Relaxed structures: amorphous Ge26As24Ga6Se44

A learned potential made each cell by melting and quenching, and set its density. DFT then relaxed only the atoms.

A cell of the glass (As19Ga5Ge21Se35), relaxed in r2SCAN-D3:
80
Lattice="13.0175 0 0 0 13.0175 0 0 0 13.0175" pbc="T T T"
Se 3 1.186 0.433
Ge 3.924 10.721 0.359
Ge 5.052 12.883 0.496
Ga 3.98 5.844 0.989
Se 5.999 7.063 1.102
Ge 0.331 11.065 1.128
Ge 6.646 2.399 1.151
Se 12.36 0.326 1.644
Se 1.986 7.115 1.735
Se 8.511 3.687 2.005
As 11.218 7.753 1.954
Se 0.78 3.448 2.1
As 4.856 3.915 2.315
Ge 2.937 2.446 2.432
As 7.78 9.949 2.384
Se 9.724 11.37 2.384
Se 6.277 0.249 2.455
Se 2.727 10.904 2.462
As 8.851 7.71 2.672
Ge 12.292 9.746 3.14
Ge 0.866 5.528 3.232
As 11.392 5.842 3.494
Ga 2.772 8.699 3.466
As 8.124 4.311 4.261
Se 3.014 1.312 4.48
As 5.627 3.881 4.612
Se 4.782 8.126 4.584
As 10.617 10.794 4.573
Se 0.787 8.561 4.83
Ge 9.526 8.582 4.844
Se 8.622 2.125 5.221
Se 12.275 2.642 5.394
Se 2.067 5.309 5.359
Ge 4.509 5.924 5.392
Ga 1.607 2.83 5.633
Se 10.996 6.821 5.664
Ge 7.634 11.508 5.804
Se 5.177 11.768 5.938
Se 0.807 12.193 5.947
Se 7.827 8.978 6.453
Ga 1.066 10 6.801
Se 8.303 5.163 7.318
Ge 9.2 2.921 7.415
Ge 11.672 2.609 7.699
Se 4.642 6.127 7.767
Se 3.122 9.412 7.898
As 1.319 0.042 8.122
Se 2.073 2.625 8.062
Se 8.427 12.314 8.101
As 5.557 2.162 8.222
Ge 5.052 11.072 8.17
Ge 9.766 7.853 8.294
Se 12.127 9.621 8.256
Ge 6.267 4.509 8.423
As 0.263 4.091 8.816
As 12.115 0.437 8.912
Ge 7.858 1.482 8.875
Se 8.471 9.257 9.89
Ge 10.186 11.285 9.991
Se 10.93 6.463 10.274
Ge 12.445 8.304 10.268
Ga 2.94 9.082 10.314
As 4.529 1.904 10.464
Se 5.199 8.344 10.549
Se 6.98 4.977 10.611
Se 1.445 7.273 10.725
As 0.423 0.913 10.923
As 6.002 0.068 11.215
As 0.268 3.376 11.229
As 8.055 1.452 11.375
Se 2.511 11.11 11.512
As 5.389 3.77 11.903
Se 3.329 4.984 11.89
Ge 9.466 8.101 11.915
Se 11.498 9.74 11.946
Se 10.98 3.191 11.983
As 9.436 12.614 12.099
Ge 11.505 0.856 12.463
Ge 5.5 8.903 12.792
Se 7.559 10.16 13.001

A cell of the glass (As19Ga5Ge21Se35), relaxed in r2SCAN-D3:
80
Lattice="13.0175 0 0 0 13.0175 0 0 0 13.0175" pbc="T T T"
Ge 10.561 2.53 0.101
Se 6.222 6.451 0.274
As 7.536 10.303 0.445
Ge 10.602 6.545 0.895
Se 12.77 2.826 1.238
Se 9.521 4.483 1.222
Se 12.936 6.67 1.227
Ga 1.112 0.768 1.376
Ge 5.046 0.837 1.539
As 3.102 8.883 1.497
Se 6.106 3.183 1.685
Ga 3.729 3.806 1.761
Ge 4.685 7.061 2.038
Se 4.47 10.724 2.251
Ge 8.065 9.188 2.561
Se 2.947 1.7 2.722
Se 10.196 8.172 2.681
Se 12.861 12.223 2.699
Se 3.572 5.519 3.437
Se 6.516 7.543 3.678
Se 8.393 11.115 3.951
Ge 4.364 10.629 4.622
Se 1.167 8.126 4.658
Se 9.385 1.977 4.788
Ge 0.387 13.012 4.818
Se 0.305 2.371 5.031
Se 6.232 3.943 5.141
As 0.579 5.897 5.272
Se 10.22 5.677 5.405
As 6.595 11.582 5.458
Ge 5.315 8.521 5.669
Ge 2.571 12.045 5.674
As 7.277 1.987 5.922
Se 4.092 0.844 6.012
Se 11.625 12.07 6.07
Ge 10.264 3.522 6.384
Ge 0.891 8.935 6.856
As 7.057 9.666 6.937
Ge 2.41 5.731 7.065
As 11.864 6.308 7.145
Se 11.45 8.844 7.067
As 12.526 2.837 7.279
As 4.687 6.657 7.294
Ge 6.341 4.678 7.401
Se 2.04 10.799 7.678
Ge 11.52 0.632 7.832
Ge 8.503 3.231 8.061
Se 9.189 0.653 8.396
Ge 4.551 0.997 8.356
Se 2.534 3.797 8.439
Se 1.218 7.266 8.51
As 5.372 10.136 8.708
As 4.858 3.419 9.017
Se 2.472 0.385 9.185
As 6.306 12.45 9.15
Ga 11.455 9.97 9.411
Se 12.559 12.262 9.536
As 4.907 6.725 9.842
As 6.741 8.354 9.937
Se 9.133 10.424 10.083
Se 9.023 4.136 10.204
As 11.215 3.132 10.645
Ga 9.427 12.854 10.714
Se 12.641 5.016 10.775
Se 3.048 7.92 10.801
Se 12.854 9.148 11.085
Ge 2.09 1.575 11.335
As 5.726 12.497 11.547
As 11.651 12.945 11.667
Se 9.627 7.323 11.881
As 4.511 1.528 12.12
Ge 6.472 3.196 12.154
Se 7.751 0.685 12.278
Ge 6.176 8.656 12.331
As 3.91 9.587 12.287
Ge 9.726 9.658 12.409
Se 1.907 12.468 12.629
Se 2.994 4.668 12.726
Ge 12.086 10.64 12.877
Ga 0.599 4.733 12.958

A cell of the glass (As19Ga5Ge20Se35), relaxed in r2SCAN-D3:
79
Lattice="12.9679 0 0 0 12.9679 0 0 0 12.9679" pbc="T T T"
Ge 11.276 2.99 0.048
Ge 10.787 8.157 0.193
Se 2.828 12.251 0.445
Ga 5.196 12.382 0.387
Se 11.682 10.311 0.454
Se 8.737 2.15 0.918
As 1.121 7.734 1.498
As 3.437 2.674 1.584
As 11.863 6.564 1.768
As 1.892 0.754 2.032
Se 6.787 11.86 2.11
Se 1.475 4.021 2.312
Se 8.099 5.566 2.573
Ge 10.445 11.077 2.568
Ge 9.015 3.444 2.906
As 4.419 6.321 3.037
As 1.959 6.29 3.335
Se 11.31 3.597 3.464
Se 9.594 8.747 3.467
Se 3.219 10.518 3.606
Se 12.598 11.013 3.842
Ge 5.369 11.423 3.94
As 11.696 7.576 4.043
As 5.055 4.124 4.122
As 2.456 12.691 4.351
Se 8.05 2.235 4.71
As 8.363 6.044 4.935
Ge 5.8 7.284 4.92
Se 4.7 0.453 5.024
Ge 10.794 5.402 4.997
Se 6.346 9.811 5.495
Ga 8.854 9.661 5.67
Se 1.603 4.088 5.837
As 7.051 4.093 5.761
Ge 11.728 11.951 5.835
Se 9.374 11.966 5.911
Se 12.31 1.24 6.028
Ge 3.912 4.257 6.288
Se 4.838 6.344 7.094
Se 9.712 7.951 7.059
Se 11.155 4.75 7.294
Se 3.307 9.749 7.365
Se 12.527 10.542 7.718
As 2.541 1.465 7.933
Ge 0.495 4.574 7.888
Se 4.605 2.754 8.026
Ge 12.701 0.821 8.395
Se 1.033 6.939 8.475
Ga 3.396 7.722 8.535
As 8.2 1.783 8.721
Ga 1.794 10.874 8.763
Se 7.919 10 9.24
Se 7.521 5.621 9.316
Ge 5.562 11.352 9.322
As 0.996 2.793 9.428
As 10.531 1.423 9.491
Ge 9.17 7.805 9.5
Se 2.879 12.859 9.745
Ge 11.491 10.213 10.136
Ge 7.177 0.17 10.328
Ge 8.46 3.675 10.288
Ge 5.217 5.216 10.516
As 10.881 3.575 10.571
Se 4.597 7.608 10.558
Ga 0.795 7.447 10.887
Se 0.989 9.915 10.887
Ge 10.865 12.546 11.087
Se 11.467 6.808 11.278
Ge 7.868 10.224 11.614
Se 5.613 1.443 11.778
Se 5.431 10.507 11.781
Se 2.773 2.964 12.225
As 8.68 12.411 12.202
Ge 7.178 3.26 12.371
Se 12.198 0.733 12.702
As 2.238 6.513 12.661
Se 8.384 8.22 12.827
As 0.94 4.412 12.862
Se 6.031 5.183 12.947

A cell of the glass (As19Ga5Ge21Se35), relaxed in r2SCAN-D3:
80
Lattice="13.0175 0 0 0 13.0175 0 0 0 13.0175" pbc="T T T"
As 5.957 7.502 0.015
Ga 11.846 1.543 0.161
Se 11.112 3.862 0.244
Se 4.179 12.972 0.593
Ge 0.695 5.822 0.849
Ge 7.079 9.62 0.766
As 1.954 12.064 0.848
As 2.755 9.709 1.058
As 7.843 4.313 1.16
As 6.953 1.951 1.481
Se 2.755 6.482 1.791
Ge 10.546 12.162 1.785
Se 9.248 7.309 2.1
As 12.012 10.184 2.121
As 12.403 4.312 2.213
As 4.888 3.11 2.26
As 6.002 5.289 2.479
Se 12.027 0.938 2.56
As 8.192 11.991 2.649
As 1.702 8.377 2.891
Ge 10.681 5.807 3.291
Ge 1.303 12.793 3.268
Se 5.675 8.529 3.403
Ge 10.274 9.014 3.425
Se 7.953 1.207 3.57
Se 4.049 11.705 3.958
Se 0.067 10.908 4.152
Se 9.551 4.165 4.451
Ge 3.563 8.382 4.541
Ge 4.676 2.633 4.626
Ga 7.304 5.083 4.557
As 8.886 10.629 4.669
Se 2.372 3.393 4.827
Se 11.509 7.519 4.979
Ge 6.928 9.209 5.276
Ge 1.206 1.386 5.409
Ga 4.607 0.405 5.517
As 3.334 10.414 5.885
Se 3.333 6.506 5.951
Se 6.153 3.707 6.127
Se 7.694 7.05 6.192
Se 9.734 0.174 6.619
Ga 10.034 6.898 7.013
Se 6.346 12.433 6.997
Se 2.722 0.378 7.066
As 10.699 2.997 7.086
As 5.468 10.164 7.133
Ge 9.789 10.848 7.373
Se 12.253 10.937 7.537
Ge 12.741 1.636 7.644
Ge 3.153 8.036 7.823
Ge 3.544 2.606 8.104
Se 10.759 5.042 8.303
Se 1.201 3.541 8.543
Se 0.83 7.247 8.623
As 9.804 1.352 8.717
As 7.669 2.61 8.926
Ge 12.53 9.241 9.118
Se 10.481 8.084 9.341
Ge 6.154 0.678 9.371
Se 7.297 8.214 9.558
Se 4.166 6.556 9.671
Ge 8.829 10.148 10.107
Se 4.088 1.353 10.198
As 0.012 3.505 10.732
Ga 2.031 6.962 10.775
Se 4.028 10.308 10.795
Ge 5.34 8.329 10.904
Se 0.215 10.465 11.019
Se 7.152 12.329 11.041
Se 8.354 2.856 11.174
Se 0.637 1.392 11.564
Ge 8.096 6.717 11.814
Se 1.802 4.765 11.921
As 6.737 4.494 11.964
Ge 1.299 8.755 12.279
Se 9.174 9.724 12.491
Ge 5.509 11.246 12.482
Se 10.259 12.916 12.597
Se 12.371 7.528 13.014

A cell of the glass (As20Ga4Ge21Se36), relaxed in r2SCAN-D3:
81
Lattice="13.0819 0 0 0 13.0819 0 0 0 13.0819" pbc="T T T"
As 8.335 0.854 0.131
Se 12.068 2.539 0.214
As 1.258 5.544 0.335
Se 6.328 12.699 0.529
Se 3.646 2.422 0.676
Ge 12.893 9.612 1.165
Ge 12.282 0.443 1.355
As 3.307 4.607 1.532
Se 8.927 6.593 1.516
Ge 11.399 6.697 1.838
Ge 11.296 4.038 1.934
Se 1.525 0.298 1.99
As 7.609 8.595 2.002
Ge 9.928 11.366 2.034
As 5.774 6.919 2.063
As 4.292 10.537 2.092
Ge 1.805 10.923 2.382
Se 9.263 3.128 2.794
As 4.036 8.295 3.17
Se 11.357 9.602 3.16
Se 11.011 0.172 3.294
Ge 2.101 3.746 3.524
Se 12.801 3.242 3.829
Ge 6.916 6.325 4.246
Se 7.379 12.292 4.173
Ge 8.95 4.891 4.336
As 5.101 11.507 4.332
Se 10.918 6.367 4.352
As 7.678 8.656 4.51
Ge 0.866 0.488 4.571
Se 3.204 1.908 4.586
Se 1.576 11.04 4.804
As 5.347 9.145 5.116
Se 2.124 5.379 5.284
Ga 12.733 5.226 5.537
Ge 12.262 10.402 5.53
Se 5.6 5.383 5.994
Se 9.037 3.638 6.333
Se 0.265 8.302 6.263
Ge 8.454 11.257 6.313
Se 9.875 0.228 6.721
Ge 2.779 3.218 6.779
Se 9.728 7.671 7.213
Se 0.499 2.19 7.302
Ge 7.451 4.922 7.568
As 4.224 11.346 7.839
Se 12.495 5.095 7.902
Ge 11.942 7.39 7.964
Se 3.784 0.617 8.08
Se 6.488 8.201 8.257
Se 0.285 11.661 8.261
Se 6.558 11.896 8.295
Ge 11.029 12.507 8.62
Ge 1.477 0.563 8.661
Se 6.416 2.933 8.713
Se 2.868 7.252 8.701
Se 10.165 10.304 8.886
Ga 8.401 6.773 9.022
Se 10.346 3.054 9.653
Ga 7.014 10.008 9.787
Ga 4.875 7.507 9.901
As 4.533 3.931 10.121
As 3.077 10.593 10.058
As 12.427 8.201 10.284
Ge 8.175 2.504 10.398
As 10.952 0.901 10.62
Ge 1.448 6.93 10.553
As 8.544 0.152 10.82
Se 1.54 0.995 11.01
As 9.06 9.892 11.062
Se 1.403 4.606 11.212
Se 5.567 5.71 11.31
Se 4.961 9.638 11.257
As 5.415 0.095 11.41
Ge 8.794 7.423 11.387
Se 11.149 6.571 11.475
As 3.05 12.371 11.787
Ge 5.243 2.493 12
As 7.506 3.204 12.651
Se 2.314 7.621 12.71
Se 11.848 11.627 13.065

A cell of the glass (As19Ga5Ge21Se35), relaxed in r2SCAN-D3:
80
Lattice="13.0175 0 0 0 13.0175 0 0 0 13.0175" pbc="T T T"
As 2.398 6.6 0.27
As 4.304 10.528 0.262
Ge 6.636 4.704 0.493
Ge 9.696 6.172 0.456
Ge 1.565 2.781 0.88
As 11.903 2.778 1.046
As 5.362 12.747 1
Se 4.579 3.907 1.265
Se 7.235 9.334 1.272
As 7.732 0.35 1.46
As 11.918 5.224 1.452
As 9.525 8.72 1.515
As 2.021 8.606 1.708
Se 12.653 8.671 2
Se 11.714 12.315 2.093
Se 8.187 5.119 2.183
Se 1.685 1.068 2.567
Ge 3.993 0.592 2.992
Se 8.289 11.816 3.148
As 0.077 10.717 3.259
Ge 5.044 5.198 3.467
Se 5.136 7.948 3.453
As 10.137 0.279 3.62
Se 4.333 11.203 3.56
Ge 2.901 7.754 3.893
Ga 9.821 8.688 4.017
Ge 4.814 2.668 4.155
Se 2.638 5.39 4.437
Se 10.386 6.433 4.415
Se 6.943 1.785 4.764
As 11.609 10.141 5.147
Se 7.973 9.532 5.625
Ge 3.357 11.323 5.694
As 10.769 12.324 5.81
Se 1.38 12.608 5.867
Se 2.508 9.042 6.116
Se 3.331 2.588 6.298
Se 6.258 5.355 6.336
As 8.338 11.964 6.35
Ga 7.381 3.198 6.57
Se 9.749 3.341 6.658
Ga 0.528 10.511 6.732
Ge 10.562 6.254 6.776
Ge 3.605 5.064 6.921
Se 12.989 6.385 7.348
As 9.027 8.268 7.384
Se 4.913 11.848 7.384
Ga 4.286 1.078 7.92
Ge 7.24 6.738 8.115
Se 11.926 1.423 8.277
Se 6.61 1.899 8.588
Se 8.38 11.755 8.702
Ge 10.087 4.225 8.901
Se 5.403 8.022 8.872
Ge 10.084 10.036 9.021
Se 0.56 10.688 9.113
Ge 12.257 5.48 9.411
Ge 0.391 0.014 9.47
Se 2.507 1.244 9.638
As 8.266 5.511 9.937
As 10.285 2.02 10.003
Ge 6.603 3.749 10.14
Se 4.282 4.358 10.219
Ge 4.733 6.666 10.714
As 0.764 4.117 10.789
Se 12.067 7.308 10.967
Se 9.154 9.077 11.132
As 5.282 11.069 11.082
Se 2.798 7.884 11.284
Ge 12.044 2.563 11.644
Se 12.71 0.204 11.713
As 5.283 0.474 11.699
Ga 7.431 10.464 12.115
Ge 2.808 0.807 12.151
Se 7.594 2.973 12.162
Se 6.339 6.838 12.415
Ge 0.178 5.823 12.497
Se 8.91 12.392 12.551
Se 2.2 11.511 12.81
Ge 10.691 10.406 12.932
